Relaxed point defects in HgCuInTe3 (I-42d)

Each is one defect in a periodic cell, named by the atoms that it adds and removes. Nearby atoms may have rearranged, and its site needn't be the most stable one. Unless it was free, the lattice is the bulk crystal's, which may come from another functional.

One interstitial Te atom (Cu16Hg16In16Te49, charge -1, atomic moments summing to 0.6 μB), loosely relaxed in r2SCAN+rVV10:
97
Lattice="0 12.5724 0 12.5724 6.2862 0 3.1431 -3.1431 -19.0507" pbc="T T T"
Hg 3.164 9.383 -19.016
Hg 9.438 9.403 -18.977
Hg 9.437 3.084 -18.903
Hg 15.337 9.113 -18.616
Te 14.919 11.822 -18.081
Te 10.791 7.57 -17.357
Te 4.681 1.296 -17.252
Te 10.927 1.406 -17.277
Te 14.262 4.843 -17.348
Te 7.884 4.852 -17.347
Te 8.068 11.232 -17.33
Te 4.742 7.865 -17.231
In 13.256 8.691 -16.577
In 6.206 3.189 -15.845
In 12.599 3.164 -15.84
In 6.462 9.516 -15.831
Te 13.032 11.31 -15.8
Cu 3.214 -0.165 -15.711
Cu 9.343 6.204 -15.747
Cu 3.066 6.412 -15.738
Cu 9.358 12.668 -15.658
Te 7.984 1.692 -14.253
Te 10.804 4.698 -14.283
Te 4.443 4.767 -14.315
Te 14.44 7.681 -14.186
Te 8.077 7.832 -14.244
Te 4.649 10.943 -14.219
Te 14.351 14.303 -14.163
Te 10.584 11.079 -14.089
Cu 3.146 3.155 -12.812
In 6.311 0.042 -12.697
Cu 9.415 3.195 -12.75
In 12.571 6.233 -12.71
In 6.242 6.293 -12.746
Cu 9.392 9.347 -12.67
Cu 3.21 9.513 -12.681
In 12.494 12.617 -12.716
Te 14.221 10.878 -11.293
Te 4.601 1.731 -11.235
Te 7.939 4.633 -11.232
Te 14.268 4.607 -11.162
Te 10.92 7.943 -11.204
Te 4.609 7.97 -11.195
Te 7.959 10.888 -11.202
Te 10.879 14.363 -11.19
Hg 3.137 0.067 -9.503
Hg 6.291 3.149 -9.49
Hg 3.097 6.253 -9.548
Hg 9.4 6.303 -9.5
Hg 12.59 9.445 -9.5
Hg 6.28 9.455 -9.479
Hg 9.436 12.621 -9.548
Hg 12.582 15.731 -9.436
Te 1.443 1.467 -7.75
Te 4.814 4.844 -7.79
Te 11.094 4.85 -7.763
Te 1.456 7.719 -7.769
Te 7.729 7.758 -7.764
Te 4.809 11.143 -7.783
Te 11.112 11.15 -7.811
Te 7.73 14.013 -7.779
In 3.136 3.164 -6.292
In 3.126 9.447 -6.315
In 9.416 9.481 -6.331
In 9.425 15.701 -6.313
Cu 6.263 6.284 -6.245
Cu 12.569 6.263 -6.229
Cu 6.271 12.562 -6.236
Cu 12.556 12.557 -6.234
Te 4.719 1.401 -4.759
Te 7.84 4.882 -4.784
Te 4.718 7.705 -4.774
Te 11.013 7.736 -4.817
Te 11.014 13.978 -4.753
Te 1.577 4.92 -4.743
Te 1.57 11.178 -4.734
Te 7.846 11.202 -4.735
Cu 9.402 6.371 -3.406
Cu 3.147 6.356 -3.285
Cu 3.162 12.582 -3.281
Cu 9.442 12.603 -3.282
In 6.277 3.153 -3.184
In 12.585 9.436 -3.195
In 6.254 9.454 -3.173
In 12.614 15.681 -3.137
Te 10.922 4.995 -1.892
Te 7.879 7.633 -1.789
Te 10.834 11.069 -1.751
Te 1.691 1.441 -1.735
Te 4.621 4.897 -1.748
Te 1.585 7.556 -1.681
Te 4.563 11.13 -1.69
Te 7.951 14.001 -1.727
Hg 9.366 15.878 -0.228
Hg 3.205 3.142 -0.099
Hg 9.315 9.303 -0.112
Hg 2.982 9.378 -0.097

One interstitial Hg atom (Cu16Hg17In16Te48, charge +2), relaxed in r2SCAN+rVV10:
97
Lattice="0 12.5724 0 12.5724 6.2862 0 3.1431 -3.1431 -19.0507" pbc="T T T"
Hg 6.235 6.332 -18.95
Hg 12.577 6.283 -19.022
Hg 6.337 -0.067 -18.947
Te 10.844 1.676 -17.483
Te 14.304 10.874 -17.479
Te 14.32 4.842 -17.351
Te 4.612 1.433 -17.292
Te 7.966 4.83 -17.297
Te 10.827 7.699 -17.344
Te 4.51 7.718 -17.226
Te 8.082 11.121 -17.239
Hg 12.588 12.589 -15.888
Cu 3.129 -0.008 -15.77
In 6.287 3.134 -15.817
In 12.55 3.325 -15.839
Cu 2.83 6.256 -15.768
Cu 9.421 6.267 -15.762
In 12.589 9.232 -15.835
In 6.297 9.423 -15.845
Cu 9.716 12.593 -15.772
Te 8.103 1.543 -14.327
Te 4.479 4.743 -14.332
Te 8.015 7.82 -14.294
Te 4.586 11.047 -14.31
Te 10.785 4.753 -14.224
Te 14.376 7.812 -14.224
Te 10.865 10.891 -14.142
Te 14.3 14.266 -14.127
Cu 3.201 3.15 -12.803
Cu 9.403 3.131 -12.805
In 6.346 0.023 -12.724
In 6.25 6.254 -12.727
In 12.589 6.273 -12.662
Cu 9.314 9.317 -12.701
Cu 3.322 9.56 -12.7
In 12.584 12.568 -12.482
Te 4.634 1.69 -11.262
Te 7.953 4.576 -11.267
Te 14.271 4.567 -11.215
Te 4.614 7.951 -11.221
Te 10.904 7.982 -11.218
Te 14.333 10.834 -11.197
Te 7.977 10.889 -11.224
Te 10.829 14.292 -11.198
Hg 3.175 0.015 -9.528
Hg 6.295 3.135 -9.5
Hg 3.155 6.286 -9.459
Hg 9.405 6.266 -9.542
Hg 6.304 9.411 -9.488
Hg 12.591 9.428 -9.466
Hg 9.42 12.567 -9.461
Hg 12.575 15.689 -9.47
Te 1.462 1.42 -7.786
Te 4.849 4.809 -7.773
Te 11.111 4.835 -7.804
Te 1.451 7.723 -7.763
Te 7.742 7.708 -7.784
Te 4.844 11.111 -7.802
Te 11.117 11.103 -7.772
Te 7.722 14.019 -7.77
In 3.142 3.126 -6.317
In 3.152 9.432 -6.321
In 9.423 9.407 -6.308
In 9.431 15.714 -6.328
Cu 6.285 6.263 -6.236
Cu 12.564 6.259 -6.249
Cu 12.561 12.55 -6.237
Cu 6.271 12.552 -6.242
Te 4.712 1.367 -4.763
Te 1.569 4.887 -4.762
Te 7.868 4.892 -4.757
Te 4.737 7.676 -4.771
Te 11.016 7.655 -4.763
Te 1.583 11.19 -4.765
Te 7.863 11.19 -4.763
Te 11.006 13.96 -4.769
Cu 3.169 6.279 -3.319
Cu 9.453 6.266 -3.293
Cu 3.155 12.567 -3.278
Cu 9.443 12.585 -3.294
In 6.306 3.119 -3.238
In 6.283 9.449 -3.211
In 12.601 9.39 -3.21
In 12.575 15.719 -3.236
Te 4.526 4.737 -1.774
Te 1.784 7.803 -1.781
Te 8.023 7.761 -1.767
Te 10.86 11.076 -1.767
Te 1.743 1.451 -1.702
Te 4.552 11.087 -1.709
Te 7.951 13.975 -1.74
Te 10.924 17.426 -1.735
Hg 0.295 6.024 -0.299
Hg 6.004 6.536 -0.312
Hg 9.434 15.699 -0.146
Hg 0.081 12.541 -0.012
Hg 6.22 12.564 -0.019

One interstitial Hg atom (Cu16Hg17In16Te48, charge +1, atomic moments summing to 0.7 μB), relaxed in r2SCAN+rVV10:
97
Lattice="0 12.5724 0 12.5724 6.2862 0 3.1431 -3.1431 -19.0507" pbc="T T T"
Hg 6.354 -0.058 -18.975
Hg 6.223 6.334 -18.983
Hg 12.574 6.281 -19.026
Te 10.807 1.663 -17.492
Te 14.341 10.894 -17.49
Te 4.626 1.41 -17.298
Te 14.304 4.838 -17.345
Te 7.949 4.851 -17.308
Te 4.523 7.735 -17.253
Te 10.846 7.705 -17.335
Te 8.072 11.108 -17.258
Cu 3.13 -0.014 -15.767
In 6.292 3.132 -15.827
In 12.589 3.234 -15.833
Cu 2.891 6.279 -15.78
Cu 9.42 6.267 -15.766
In 12.569 9.311 -15.833
In 6.294 9.426 -15.844
Cu 9.672 12.571 -15.773
Hg 12.585 12.574 -15.791
Te 8.114 1.555 -14.329
Te 4.478 4.73 -14.341
Te 10.812 4.738 -14.261
Te 7.997 7.798 -14.287
Te 14.355 7.826 -14.25
Te 4.586 11.049 -14.288
Te 10.745 10.825 -14.111
Te 14.418 14.312 -14.104
Cu 3.182 3.148 -12.815
Cu 9.433 3.143 -12.813
In 6.351 0.037 -12.726
In 6.24 6.235 -12.724
In 12.587 6.271 -12.689
Cu 9.276 9.272 -12.662
Cu 3.324 9.571 -12.66
In 12.588 12.562 -12.619
Te 4.624 1.699 -11.266
Te 7.97 4.572 -11.267
Te 14.275 4.603 -11.197
Te 10.897 7.948 -11.204
Te 4.633 7.954 -11.199
Te 14.304 10.848 -11.233
Te 7.956 10.885 -11.203
Te 10.864 14.274 -11.239
Hg 3.173 0.038 -9.513
Hg 6.299 3.134 -9.509
Hg 9.417 6.245 -9.522
Hg 3.135 6.278 -9.486
Hg 6.306 9.404 -9.462
Hg 12.59 9.431 -9.491
Hg 9.439 12.578 -9.49
Hg 12.578 15.682 -9.501
Te 1.453 1.437 -7.778
Te 4.843 4.816 -7.785
Te 11.124 4.811 -7.795
Te 1.447 7.722 -7.773
Te 7.755 7.703 -7.772
Te 4.834 11.113 -7.794
Te 11.12 11.106 -7.78
Te 7.728 14.013 -7.777
In 3.144 3.136 -6.316
Cu 12.568 6.254 -6.25
In 3.142 9.429 -6.322
In 9.433 9.411 -6.305
In 9.429 15.705 -6.317
Cu 6.284 6.259 -6.239
Cu 6.27 12.555 -6.242
Cu 12.56 12.553 -6.241
Te 4.718 1.379 -4.764
Te 1.564 4.889 -4.765
Te 7.866 4.892 -4.754
Te 4.737 7.681 -4.78
Te 11.022 7.652 -4.767
Te 1.58 11.186 -4.76
Te 7.866 11.195 -4.768
Te 11.011 13.957 -4.762
Cu 3.16 6.292 -3.334
Cu 9.45 6.281 -3.292
Cu 3.156 12.574 -3.285
Cu 9.443 12.581 -3.29
In 6.302 3.125 -3.215
In 12.6 9.392 -3.208
In 6.282 9.451 -3.215
In 12.57 15.722 -3.215
Te 4.528 4.769 -1.781
Te 1.764 7.783 -1.778
Te 8.012 7.771 -1.772
Te 10.864 11.07 -1.772
Te 1.741 1.453 -1.711
Te 4.56 11.097 -1.722
Te 7.969 13.99 -1.734
Te 10.9 17.421 -1.731
Hg 0.224 6.069 -0.229
Hg 6.078 6.478 -0.236
Hg 9.427 15.709 -0.066
Hg 0.052 12.559 -0.022
Hg 6.253 12.551 -0.025

One interstitial In atom (Cu16Hg16In17Te48, charge +3), relaxed in r2SCAN+rVV10:
97
Lattice="0 12.5724 0 12.5724 6.2862 0 3.1431 -3.1431 -19.0507" pbc="T T T"
Hg 12.578 6.284 -19.038
Hg 6.309 -0.053 -18.948
Hg 6.259 6.313 -18.942
Te 10.907 1.657 -17.44
Te 14.34 4.854 -17.374
Te 10.807 7.689 -17.366
Te 14.258 10.874 -17.447
Te 4.595 1.453 -17.288
Te 7.994 4.809 -17.29
Te 8.059 11.122 -17.252
Te 4.519 7.707 -17.229
In 12.596 12.569 -15.899
Cu 3.126 -0.007 -15.77
In 6.287 3.138 -15.819
In 12.552 3.424 -15.825
Cu 2.885 6.233 -15.762
Cu 9.427 6.269 -15.757
In 12.59 9.13 -15.822
In 6.292 9.422 -15.837
Cu 9.637 12.602 -15.781
Te 8.085 1.545 -14.318
Te 4.494 4.737 -14.314
Te 8.021 7.827 -14.301
Te 4.574 11.039 -14.315
Te 10.769 4.771 -14.189
Te 14.392 7.794 -14.194
Te 10.917 10.93 -14.174
Te 14.247 14.232 -14.154
Cu 9.388 3.128 -12.796
Cu 3.2 3.154 -12.79
In 6.326 0.018 -12.718
In 6.266 6.265 -12.717
Cu 9.311 9.316 -12.703
Cu 3.312 9.556 -12.704
In 12.587 6.278 -12.627
In 12.579 12.57 -12.376
Te 4.624 1.687 -11.251
Te 7.959 4.584 -11.254
Te 14.261 4.546 -11.215
Te 4.606 7.951 -11.23
Te 10.907 8.008 -11.215
Te 14.346 10.822 -11.169
Te 7.987 10.898 -11.238
Te 10.808 14.306 -11.175
Hg 3.176 -0.004 -9.524
Hg 6.293 3.136 -9.498
Hg 9.405 6.287 -9.536
Hg 6.307 9.415 -9.506
Hg 3.169 6.295 -9.436
Hg 12.593 9.424 -9.434
Hg 9.409 12.559 -9.44
Hg 12.57 15.69 -9.444
Te 1.467 1.407 -7.786
Te 4.854 4.806 -7.766
Te 11.108 4.848 -7.805
Te 1.452 7.723 -7.756
Te 7.734 7.716 -7.789
Te 4.855 11.108 -7.806
Te 11.116 11.106 -7.766
Te 7.719 14.024 -7.768
In 3.142 3.12 -6.318
In 3.16 9.433 -6.322
In 9.417 9.407 -6.311
In 9.432 15.717 -6.334
Cu 6.289 6.265 -6.238
Cu 12.564 6.26 -6.247
Cu 12.564 12.549 -6.235
Cu 6.275 12.553 -6.243
Te 4.713 1.363 -4.765
Te 1.573 4.887 -4.764
Te 7.874 4.899 -4.761
Te 4.74 7.674 -4.773
Te 11.015 7.658 -4.77
Te 1.59 11.195 -4.77
Te 7.862 11.191 -4.763
Te 11.005 13.959 -4.775
In 6.304 3.125 -3.26
Cu 3.173 6.279 -3.322
Cu 9.457 6.27 -3.299
Cu 3.155 12.57 -3.28
Cu 9.442 12.588 -3.301
In 12.581 15.717 -3.259
In 6.284 9.447 -3.219
In 12.597 9.394 -3.221
Te 4.52 4.726 -1.779
Te 1.791 7.814 -1.788
Te 8.03 7.758 -1.77
Te 10.855 11.084 -1.772
Te 7.925 13.954 -1.753
Te 1.745 1.461 -1.713
Te 4.545 11.078 -1.716
Te 10.951 17.449 -1.748
Hg 5.988 6.547 -0.35
Hg 0.33 5.997 -0.35
Hg 9.443 15.694 -0.255
Hg 0.117 12.539 -0.018
Hg 6.184 12.568 -0.031

One interstitial In atom (Cu16Hg16In17Te48, charge +2, atomic moments summing to 0.7 μB), relaxed in r2SCAN+rVV10:
97
Lattice="0 12.5724 0 12.5724 6.2862 0 3.1431 -3.1431 -19.0507" pbc="T T T"
Hg 6.329 -0.056 -18.972
Hg 6.244 6.321 -18.97
Hg 12.574 6.283 -19.039
Te 10.838 1.67 -17.474
Te 14.327 10.873 -17.471
Te 14.32 4.854 -17.36
Te 10.821 7.69 -17.354
Te 4.609 1.428 -17.299
Te 7.966 4.83 -17.302
Te 4.533 7.733 -17.255
Te 8.054 11.106 -17.266
In 12.595 12.568 -15.879
Cu 3.13 -0.009 -15.766
In 6.286 3.131 -15.828
In 12.565 3.344 -15.825
Cu 2.939 6.256 -15.775
Cu 9.416 6.267 -15.76
In 12.583 9.201 -15.826
In 6.293 9.424 -15.832
Cu 9.612 12.592 -15.785
Te 8.09 1.552 -14.315
Te 4.496 4.729 -14.316
Te 8.017 7.821 -14.285
Te 4.576 11.042 -14.297
Te 10.786 4.761 -14.218
Te 14.375 7.804 -14.21
Te 10.821 10.883 -14.152
Te 14.344 14.267 -14.133
Cu 9.409 3.135 -12.8
Cu 3.189 3.154 -12.793
In 6.332 0.022 -12.714
In 6.26 6.254 -12.714
Cu 9.316 9.317 -12.693
Cu 3.301 9.555 -12.69
In 12.585 6.275 -12.641
In 12.583 12.568 -12.485
Te 4.621 1.692 -11.252
Te 7.966 4.578 -11.253
Te 14.269 4.573 -11.196
Te 4.613 7.952 -11.216
Te 10.9 7.984 -11.203
Te 14.323 10.838 -11.193
Te 7.973 10.888 -11.217
Te 10.834 14.293 -11.198
Hg 3.174 0.014 -9.514
Hg 6.295 3.134 -9.502
Hg 3.157 6.287 -9.456
Hg 9.413 6.269 -9.526
Hg 6.303 9.406 -9.486
Hg 12.592 9.426 -9.458
Hg 9.42 12.564 -9.46
Hg 12.574 15.688 -9.463
Te 1.461 1.421 -7.781
Te 4.85 4.809 -7.773
Te 11.112 4.829 -7.797
Te 1.451 7.721 -7.764
Te 7.743 7.71 -7.78
Te 4.845 11.109 -7.799
Te 11.118 11.105 -7.772
Te 7.723 14.019 -7.771
In 3.143 3.126 -6.317
In 3.15 9.43 -6.322
In 9.425 9.408 -6.308
In 9.43 15.711 -6.324
Cu 6.289 6.26 -6.238
Cu 12.566 6.256 -6.25
Cu 6.273 12.553 -6.242
Cu 12.562 12.551 -6.239
Te 4.716 1.369 -4.765
Te 1.568 4.886 -4.767
Te 7.869 4.892 -4.756
Te 4.74 7.679 -4.781
Te 11.018 7.653 -4.771
Te 1.585 11.19 -4.767
Te 7.865 11.195 -4.766
Te 11.01 13.961 -4.769
Cu 3.169 6.284 -3.335
Cu 9.452 6.276 -3.298
Cu 3.154 12.571 -3.284
Cu 9.445 12.585 -3.298
In 6.3 3.125 -3.236
In 12.597 9.39 -3.22
In 6.281 9.452 -3.221
In 12.581 15.717 -3.237
Te 4.523 4.753 -1.781
Te 1.782 7.794 -1.786
Te 8.019 7.769 -1.779
Te 10.86 11.072 -1.778
Te 1.741 1.456 -1.716
Te 4.552 11.089 -1.721
Te 7.951 13.976 -1.746
Te 10.925 17.434 -1.746
Hg 0.266 6.04 -0.289
Hg 6.048 6.504 -0.286
Hg 9.44 15.701 -0.157
Hg 0.078 12.554 -0.024
Hg 6.224 12.559 -0.034

Te in place of one Cu atom (Cu15Hg16In16Te49, charge +3), relaxed in r2SCAN+rVV10:
96
Lattice="0 12.5724 0 12.5724 6.2862 0 3.1431 -3.1431 -19.0507" pbc="T T T"
Te 10.843 1.435 -17.37
Te 4.613 1.477 -17.379
Te 14.27 4.844 -17.378
Te 4.595 7.734 -17.379
Te 8.005 11.129 -17.369
Te 14.258 11.091 -17.382
Te 7.987 4.837 -17.336
Te 10.861 7.726 -17.325
In 12.478 3.222 -15.994
In 6.37 9.355 -15.977
Cu 3.051 0.113 -15.884
In 6.304 3.142 -15.889
Cu 3.23 6.178 -15.893
In 12.553 9.432 -15.896
Cu 9.404 6.285 -15.777
Cu 9.409 12.575 -15.794
Te 4.716 11.268 -14.557
Te 14.151 13.89 -14.556
Te 8.07 1.6 -14.312
Te 4.547 4.692 -14.304
Te 10.81 4.722 -14.301
Te 8.046 7.869 -14.284
Te 14.326 7.903 -14.296
Te 10.787 10.989 -14.33
Cu 3.159 3.16 -12.815
Cu 9.435 3.17 -12.818
In 6.334 6.229 -12.79
In 12.523 6.363 -12.804
Cu 9.447 9.433 -12.818
In 6.375 0.095 -12.661
Te 3.098 9.438 -12.737
In 12.486 12.473 -12.667
Te 4.614 1.74 -11.259
Te 7.992 4.585 -11.251
Te 14.254 10.837 -11.261
Te 8.008 10.888 -11.27
Te 10.861 14.264 -11.28
Te 10.867 7.994 -11.249
Te 14.103 4.843 -10.944
Te 4.744 7.739 -10.941
Hg 6.333 3.145 -9.495
Hg 9.429 6.289 -9.531
Hg 12.543 9.423 -9.494
Hg 9.429 12.582 -9.479
Hg 6.444 9.552 -9.405
Hg 12.423 15.565 -9.399
Hg 3.356 0.21 -9.32
Hg 2.952 6.078 -9.321
Te 1.426 1.471 -7.758
Te 4.852 4.783 -7.754
Te 11.1 4.845 -7.784
Te 7.749 7.7 -7.773
Te 11.111 11.11 -7.781
Te 7.738 14.022 -7.775
Te 1.426 7.736 -7.718
Te 4.861 11.102 -7.722
In 3.135 3.133 -6.252
In 3.14 9.425 -6.253
In 9.42 9.421 -6.293
In 9.42 15.721 -6.291
Cu 6.276 6.265 -6.236
Cu 12.564 6.264 -6.239
Cu 12.535 12.543 -6.214
Cu 6.31 12.574 -6.211
Te 4.731 7.663 -4.756
Te 11.014 7.667 -4.771
Te 11 13.969 -4.758
Te 4.734 1.381 -4.75
Te 1.559 4.906 -4.744
Te 7.858 4.914 -4.75
Te 1.568 11.198 -4.747
Te 7.872 11.186 -4.74
Cu 3.149 6.294 -3.292
Cu 9.442 6.307 -3.29
Cu 3.16 12.578 -3.287
Cu 9.444 12.59 -3.285
In 6.288 3.152 -3.195
In 6.293 9.428 -3.195
In 12.573 9.42 -3.2
In 12.571 15.719 -3.2
Te 1.705 7.741 -1.752
Te 10.866 11.113 -1.752
Te 10.863 17.404 -1.75
Te 1.702 1.441 -1.748
Te 4.575 4.833 -1.748
Te 7.984 7.729 -1.739
Te 4.592 11.117 -1.742
Te 7.985 14.024 -1.748
Hg 6.262 6.292 -0.052
Hg 12.566 6.277 -0.069
Hg 12.581 12.555 -0.084
Hg 3.146 3.126 -0.045
Hg 3.168 9.407 -0.039
Hg 9.392 9.455 -0.036
Hg 6.306 12.557 -0.047
Hg 9.415 15.72 -0.037

Te in place of one Cu atom (Cu15Hg16In16Te49, charge +1), relaxed in r2SCAN+rVV10:
96
Lattice="0 12.5724 0 12.5724 6.2862 0 3.1431 -3.1431 -19.0507" pbc="T T T"
Hg 6.297 -0.015 -19.037
Te 4.586 1.479 -17.357
Te 14.242 11.018 -17.439
Te 8.047 11.115 -17.381
Te 10.876 1.477 -17.316
Te 7.975 4.839 -17.328
Te 14.266 4.836 -17.345
Te 4.586 7.735 -17.336
Te 10.865 7.727 -17.326
Cu 2.987 0.159 -15.851
In 6.293 3.141 -15.868
In 12.504 3.252 -15.869
Cu 3.167 6.122 -15.943
In 6.353 9.407 -15.932
In 12.54 9.437 -15.87
Cu 9.406 6.289 -15.778
Cu 9.416 12.584 -15.794
Te 4.72 11.306 -14.539
Te 14.123 13.855 -14.548
Te 8.081 1.611 -14.305
Te 4.541 4.711 -14.308
Te 10.811 4.781 -14.258
Te 8.051 7.868 -14.286
Te 10.791 11.018 -14.306
Te 14.263 7.92 -14.244
Te 3.868 8.801 -13.165
Cu 9.529 3.11 -12.819
Cu 3.18 3.157 -12.812
In 6.417 6.15 -12.765
Cu 9.42 9.464 -12.823
In 6.341 0.144 -12.655
In 12.497 6.387 -12.642
In 12.507 12.495 -12.632
Te 14.2 4.661 -11.32
Te 7.978 10.923 -11.275
Te 4.563 1.723 -11.208
Te 8.068 4.483 -11.236
Te 10.793 8.051 -11.197
Te 14.266 10.833 -11.242
Te 10.917 14.268 -11.214
Te 4.961 7.576 -10.816
Hg 2.993 0.023 -9.556
Hg 6.294 3.156 -9.504
Hg 9.371 6.286 -9.514
Hg 12.541 9.425 -9.475
Hg 9.421 12.609 -9.494
Hg 12.553 15.892 -9.548
Hg 2.877 6.14 -9.289
Hg 6.421 9.653 -9.346
Te 4.822 4.802 -7.754
Te 11.064 4.859 -7.76
Te 1.344 7.844 -7.765
Te 11.097 11.135 -7.776
Te 4.74 11.194 -7.786
Te 7.713 14.024 -7.773
Te 1.425 1.474 -7.75
Te 7.74 7.756 -7.746
In 3.134 3.132 -6.263
In 3.135 9.433 -6.293
In 9.441 9.434 -6.275
In 9.401 15.712 -6.293
Cu 6.27 6.276 -6.242
Cu 12.558 6.27 -6.236
Cu 6.259 12.565 -6.243
Cu 12.55 12.575 -6.239
Te 1.566 4.926 -4.753
Te 4.719 7.678 -4.767
Te 11.013 7.669 -4.751
Te 7.839 11.193 -4.76
Te 10.997 13.969 -4.755
Te 4.72 1.382 -4.737
Te 7.844 4.911 -4.747
Te 1.559 11.192 -4.745
Cu 3.152 6.31 -3.286
Cu 9.429 6.307 -3.283
Cu 3.139 12.581 -3.276
Cu 9.419 12.592 -3.297
In 6.268 3.16 -3.186
In 6.278 9.435 -3.197
In 12.581 9.429 -3.21
In 12.555 15.729 -3.192
Te 10.84 11.088 -1.775
Te 1.701 1.463 -1.729
Te 4.564 4.842 -1.725
Te 7.967 7.736 -1.734
Te 1.701 7.757 -1.747
Te 4.581 11.12 -1.733
Te 7.992 14.05 -1.747
Te 10.86 17.421 -1.73
Hg 12.58 12.513 -0.124
Hg 6.33 12.552 -0.062
Hg 6.272 6.284 -0.017
Hg 3.144 9.428 -0.007
Hg 9.404 9.432 -0.008
Hg 0.012 12.562 -0.035
Hg 9.41 15.743 0

Te in place of one In atom (Cu16Hg16In15Te49, charge +1), loosely relaxed in r2SCAN+rVV10:
96
Lattice="0 12.5724 0 12.5724 6.2862 0 3.1431 -3.1431 -19.0507" pbc="T T T"
Hg 6.277 0 -19.033
Hg 9.44 3.146 -19.031
Hg 6.28 6.289 -19.041
Hg 12.557 6.288 -19.047
Hg 3.142 9.416 -19.037
Hg 9.442 9.427 -19.045
Hg 15.712 9.426 -19.047
Hg 12.57 12.574 -19.043
Te 4.582 1.448 -17.316
Te 10.877 1.442 -17.314
Te 7.973 4.835 -17.323
Te 14.261 4.834 -17.332
Te 4.59 7.729 -17.312
Te 10.872 7.728 -17.313
Te 7.977 11.117 -17.326
Te 14.263 11.121 -17.322
In 12.573 3.141 -15.852
Cu 3.122 -0.008 -15.773
In 6.286 3.138 -15.85
Cu 3.125 6.282 -15.769
Cu 9.41 6.278 -15.768
In 6.285 9.428 -15.849
In 12.57 9.425 -15.85
Cu 9.41 12.566 -15.77
Te 8.047 1.577 -14.286
Te 4.54 4.729 -14.297
Te 10.826 4.724 -14.295
Te 8.044 7.864 -14.287
Te 14.328 7.857 -14.287
Te 4.534 11.012 -14.296
Te 10.822 11.011 -14.296
Te 14.333 14.152 -14.285
Cu 3.16 3.153 -12.834
Cu 9.444 3.159 -12.819
Cu 3.159 9.444 -12.815
Cu 9.447 9.439 -12.819
In 6.295 -0.002 -12.736
In 6.293 6.293 -12.727
In 12.581 6.282 -12.726
In 12.576 12.578 -12.735
Te 4.604 1.708 -11.284
Te 7.983 4.588 -11.266
Te 14.274 4.578 -11.25
Te 4.595 7.994 -11.253
Te 10.887 7.981 -11.267
Te 7.983 10.867 -11.271
Te 14.264 10.862 -11.284
Te 10.881 14.272 -11.27
Hg 3.122 0.042 -9.573
Hg 6.288 3.144 -9.55
Hg 3.171 6.249 -9.581
Hg 9.431 6.29 -9.554
Hg 9.424 12.575 -9.566
Hg 6.309 9.414 -9.531
Hg 12.583 9.417 -9.549
Hg 12.558 15.722 -9.539
Te 1.307 7.557 -7.863
Te 4.972 11.286 -7.864
Te 1.448 1.452 -7.8
Te 4.834 4.826 -7.808
Te 11.118 4.834 -7.806
Te 7.735 7.719 -7.796
Te 11.1 11.097 -7.832
Te 7.747 14.033 -7.822
Te 3.114 9.421 -6.423
In 3.136 3.147 -6.33
In 9.425 3.147 -6.334
Cu 12.542 6.296 -6.258
In 9.418 9.427 -6.333
Cu 6.294 6.252 -6.246
Cu 12.49 12.484 -6.214
Cu 6.34 12.639 -6.207
Te 4.725 1.421 -4.752
Te 1.559 4.875 -4.752
Te 10.999 7.692 -4.766
Te 7.876 11.189 -4.754
Te 10.997 13.977 -4.768
Te 7.878 4.9 -4.75
Te 4.778 7.554 -4.691
Te 1.5 11.312 -4.687
Cu 3.132 6.255 -3.26
Cu 9.448 6.305 -3.283
Cu 3.171 12.601 -3.263
Cu 9.447 12.591 -3.279
In 6.302 3.157 -3.179
In 6.302 9.445 -3.187
In 12.564 9.425 -3.178
In 12.563 15.71 -3.184
Te 1.692 1.444 -1.722
Te 4.597 4.833 -1.712
Te 1.698 7.739 -1.731
Te 7.982 7.729 -1.737
Te 4.595 11.115 -1.727
Te 10.873 11.122 -1.725
Te 7.987 14.022 -1.727
Te 10.874 17.412 -1.732
